Relaxed structures: BaCu2O4

In BaCu2O4, one O atom in 16 was replaced by S or Cl. All runs used one cell of 28 atoms, in which the atoms and the lattice relaxed.

S substituting for O in BaCu2O4 (I41/a), 1 in 16, relaxed in r2SCAN (VASP):
28
Lattice="-6.3311 0.0486 -0.0553 0.049 -6.3883 -0.0739 0.0829 0.1109 9.581" pbc="T T T"
O -4.666 -4.21 0.296
O -1.75 -2.243 0.279
Cu -3.309 -1.517 0.984
Cu -3.092 -4.719 1.14
O -4.743 -0.719 1.854
O -1.487 -5.154 1.954
Ba -6.04 -3.136 2.242
O -3.955 -4.734 2.784
S -2.187 -1.457 2.795
Cu -4.699 0.077 3.547
Cu -1.393 -6.052 3.572
O -5.313 -1.496 4.294
O -0.702 -4.543 4.369
Ba -3.112 -3.301 4.964
O -4.673 -5.485 5.132
O -1.435 -0.721 5.179
Cu -6.162 -4.684 5.909
Cu 0.053 -1.533 5.931
O -4.792 -2.248 6.668
O -1.378 -4.156 6.785
Ba -3.132 -0.014 7.2
O -5.207 -4.735 7.484
O -0.921 -1.578 7.502
Cu -4.718 -3.154 8.28
Cu -1.515 -3.128 8.313
O -2.144 -4.668 9.102
O -4.29 -1.558 9.059
Ba -0.032 0.104 9.572

S substituting for O in BaCu2O4 (I41/a), 1 in 16, relaxed in PBEsol (VASP):
28
Lattice="-6.2928 0.0386 -0.0568 0.0388 -6.3405 -0.0585 0.0851 0.0875 9.5455" pbc="T T T"
O -4.651 -4.17 0.314
O -1.713 -2.217 0.313
Cu -3.29 -1.507 0.98
Cu -3.08 -4.689 1.145
O -4.734 -0.736 1.844
O -1.475 -5.129 1.946
Ba -6.011 -3.134 2.258
O -3.939 -4.706 2.792
S -2.193 -1.469 2.801
Cu -4.667 0.056 3.533
Cu -1.393 -6.024 3.563
O -5.269 -1.517 4.279
O -0.711 -4.518 4.364
Ba -3.098 -3.299 4.954
O -4.639 -5.459 5.134
O -1.454 -0.784 5.127
Cu -6.134 -4.673 5.901
Cu 0.048 -1.539 5.909
O -4.756 -2.248 6.64
O -1.391 -4.149 6.769
Ba -3.109 -0.03 7.165
O -5.183 -4.73 7.477
O -0.927 -1.565 7.482
Cu -4.69 -3.145 8.256
Cu -1.504 -3.117 8.298
O -4.246 -1.545 9.004
O -2.131 -4.659 9.074
Ba -0.021 0.085 9.533

Cl substituting for O in BaCu2O4 (I41/a), 1 in 16, spin-polarized, relaxed in r2SCAN (VASP):
28
Lattice="-6.3412 0.0208 -0.03 0.0215 -6.3728 -0.1349 0.0444 0.2039 9.6239" pbc="T T T"
O -1.796 -2.266 0.202
O -4.707 -4.292 0.266
Cu -3.379 -1.564 0.951
Cu -3.112 -4.718 1.113
O -1.486 -5.092 1.928
O -4.802 -0.72 1.914
Ba -6.055 -3.126 2.18
O -3.955 -4.709 2.77
Cl -2.127 -1.395 2.792
Cu -4.729 -6.258 3.447
Cu -1.381 -5.946 3.582
O -0.741 -4.427 4.337
O -5.372 -1.462 4.313
Ba -3.169 -3.24 4.943
O -4.721 -5.416 5.118
O -1.406 -0.521 5.301
Cu -6.224 -4.645 5.916
Cu -6.292 -1.439 5.925
O -4.81 -2.229 6.685
O -1.433 -4.094 6.774
Ba -3.176 0.014 7.29
O -5.279 -4.713 7.49
O -0.922 -1.53 7.524
Cu -4.794 -3.13 8.298
Cu -1.546 -3.077 8.313
O -2.221 -4.595 9.104
O -4.453 -1.538 9.115
Ba -0.087 0.181 9.617

Cl substituting for O in BaCu2O4 (I41/a), 1 in 16, spin-polarized, relaxed in PBEsol (VASP):
28
Lattice="-6.2996 0.0012 -0.046 0.0013 -6.3214 -0.1009 0.0689 0.1516 9.6008" pbc="T T T"
O -1.769 -2.226 0.228
O -4.698 -4.237 0.289
Cu -3.359 -1.574 0.955
Cu -3.105 -4.689 1.125
O -1.489 -5.071 1.938
O -4.797 -0.776 1.885
Ba -6.046 -3.147 2.218
O -3.959 -4.704 2.78
Cl -2.176 -1.411 2.783
Cu -4.714 -6.257 3.459
Cu -1.382 -5.943 3.597
O -5.316 -1.515 4.298
O -0.732 -4.422 4.359
Ba -3.14 -3.257 4.93
O -4.677 -5.418 5.129
O -1.417 -0.631 5.261
Cu -6.177 -4.652 5.917
Cu -6.244 -1.492 5.906
O -4.747 -2.247 6.67
O -1.437 -4.096 6.771
Ba -3.117 -0.017 7.241
O -5.238 -4.724 7.498
O -0.898 -1.54 7.533
Cu -4.735 -3.145 8.285
Cu -1.528 -3.086 8.309
O -2.188 -4.609 9.092
O -4.343 -1.542 9.059
Ba -0.049 0.146 9.593
